Relaxed crystal structures

CuMg5O6 (C2/m), relaxed in r2SCAN+U+rVV10:
{"group": "C2/m", "cell": {"a": 5.221, "b": 8.787, "c": 5.223, "beta": 111.78}, "sites": [["Cu", "2a", 0, 0, 0], ["Mg", "2d", 0, 0.5, 0.5], ["Mg", "4g", 0, 0.3354, 0], ["Mg", "4h", 0, 0.1635, 0.5], ["O", "4i", 0.2646, 0, 0.7361], ["O", "8j", 0.2442, 0.1668, 0.2469]]}

CuB4O7 (Cmcm), relaxed in r2SCAN+U+rVV10:
{"group": "Cmcm", "cell": {"a": 10.791, "b": 6.439, "c": 5.107}, "sites": [["Cu", "4c", 0, 0.2244, 0.25], ["B", "8e", 0.2029, 0, 0], ["B", "8g", 0.1141, 0.6859, 0.25], ["O", "4c", 0, 0.5736, 0.25], ["O", "8g", 0.2206, 0.5219, 0.25], ["O", "16h", 0.1268, 0.1841, 0.52]]}

CuMgP2O7 (P-1), relaxed in r2SCAN+U+rVV10:
{"group": "P-1", "cell": {"a": 5.318, "b": 6.327, "c": 7.377, "alpha": 81.41, "beta": 87.89, "gamma": 71.85}, "sites": [["Cu", "2i", 0.2272, 0.3396, 0.3183], ["Mg", "2i", 0.1692, 0.8428, 0.8539], ["P", "2i", 0.2694, 0.3036, 0.8784], ["P", "2i", 0.3201, 0.8098, 0.4122], ["O", "2i", 0.0992, 0.1517, 0.928], ["O", "2i", 0.1019, 0.5494, 0.8224], ["O", "2i", 0.1472, 0.0454, 0.3312], ["O", "2i", 0.1988, 0.6292, 0.3932], ["O", "2i", 0.4055, 0.2298, 0.692], ["O", "2i", 0.4053, 0.8056, 0.6099], ["O", "2i", 0.4729, 0.2809, 0.022]]}

Cu5O2(AsO4)2 (P-1), relaxed in r2SCAN+U+rVV10:
{"group": "P-1", "cell": {"a": 5.104, "b": 6.237, "c": 6.242, "alpha": 100.77, "beta": 97.31, "gamma": 95.26}, "sites": [["Cu", "1a", 0, 0, 0], ["Cu", "2i", 0.139, 0.6631, 0.2237], ["Cu", "2i", 0.2622, 0.1239, 0.5589], ["As", "2i", 0.4127, 0.6658, 0.7744], ["O", "2i", 0.0157, 0.942, 0.2851], ["O", "2i", 0.1991, 0.4365, 0.6658], ["O", "2i", 0.2747, 0.3859, 0.1496], ["O", "2i", 0.3023, 0.8091, 0.9972], ["O", "2i", 0.4184, 0.8148, 0.5706]]}

Cu5O2(PO4)2 (P-1), relaxed in r2SCAN+U+rVV10:
{"group": "P-1", "cell": {"a": 4.969, "b": 6.187, "c": 6.138, "alpha": 100.11, "beta": 96.03, "gamma": 95.79}, "sites": [["Cu", "1a", 0, 0, 0], ["Cu", "2i", 0.1613, 0.6588, 0.2273], ["Cu", "2i", 0.2525, 0.1381, 0.5454], ["P", "2i", 0.405, 0.6634, 0.77], ["O", "2i", 0.0297, 0.9353, 0.2886], ["O", "2i", 0.2093, 0.4494, 0.6815], ["O", "2i", 0.3043, 0.3837, 0.1615], ["O", "2i", 0.2967, 0.7969, 0.9725], ["O", "2i", 0.4131, 0.8006, 0.5804]]}

CuMgP2O7 (P-1), relaxed in r2SCAN+U+rVV10:
{"group": "P-1", "cell": {"a": 5.356, "b": 5.23, "c": 9.098, "alpha": 101, "beta": 101.18, "gamma": 100.97}, "sites": [["Cu", "2i", 0.6713, 0.2956, 0.506], ["Mg", "2i", 0.71, 0.3378, 0.9889], ["P", "2i", 0.2027, 0.218, 0.2046], ["P", "2i", 0.7949, 0.8081, 0.2949], ["O", "2i", 0.953, 0.0484, 0.2406], ["O", "2i", 0.3777, 0.3763, 0.363], ["O", "2i", 0.6278, 0.6166, 0.1447], ["O", "2i", 0.0883, 0.4018, 0.1137], ["O", "2i", 0.6218, 0.9361, 0.386], ["O", "2i", 0.3371, 0.0404, 0.1136], ["O", "2i", 0.9736, 0.6753, 0.3871]]}
